Relaxed structures from a DFT study of these cases:
- solid Fe(C4H6)(CO)3 (C4H6 has SMILES C=CC=C); molecular crystal
- gaseous Fe(C4H6)(CO)3 (C4H6 has SMILES C=CC=C)

They can include metastable forms, forms that only their symmetry keeps from distorting, and reference structures, such as a clean host or a free molecule. Many lattices were held, and may come from another functional.

The crystal (Fe(C4H6)(CO)3), relaxed in rev-vdW-DF2 with the lattice free:
{"group": "P2_12_12_1", "cell": {"a": 6.13, "b": 10.817, "c": 11.397}, "sites": [["C", "4a", 0.017, 0.1216, 0.5938], ["C", "4a", 0.0235, 0.885, 0.5781], ["C", "4a", 0.0663, 0.9848, 0.7963], ["C", "4a", 0.0844, 0.5652, 0.3547], ["C", "4a", 0.0868, 0.4349, 0.3405], ["C", "4a", 0.1803, 0.6377, 0.2637], ["C", "4a", 0.185, 0.3872, 0.2364], ["Fe", "4a", 0.0998, 0.4958, 0.8295], ["H", "4a", 0.0336, 0.6059, 0.4379], ["H", "4a", 0.0378, 0.3747, 0.4127], ["H", "4a", 0.1492, 0.6167, 0.1714], ["H", "4a", 0.1528, 0.4298, 0.1512], ["H", "4a", 0.2105, 0.7354, 0.282], ["H", "4a", 0.2187, 0.2881, 0.2326], ["O", "4a", 0.0948, 0.206, 0.5461], ["O", "4a", 0.1084, 0.8094, 0.5213], ["O", "4a", 0.1703, 0.9775, 0.8816]]}

A free molecule (7 C, 1 Fe, 6 H and 3 O atoms), relaxed in rev-vdW-DF2:
17
pbc="F F F"
H -0.877 1.446 1.949
H -1.615 -0.178 1.525
H -0.681 -2.009 -1.47
H -1.534 -1.613 0.105
H -1.061 2.165 -0.458
H -0.96 0.377 -2.227
O 1.236 -2.01 2.102
O 2.273 2.247 0.857
O 2.442 -0.746 -2.104
C 1.005 -1.215 1.286
C 1.608 1.351 0.53
C 1.71 -0.449 -1.251
C -1.041 0.685 1.184
C -0.931 -1.247 -0.729
C -1.112 1.111 -0.177
C -1.055 0.103 -1.174
Fe 0.593 -0.018 0.052
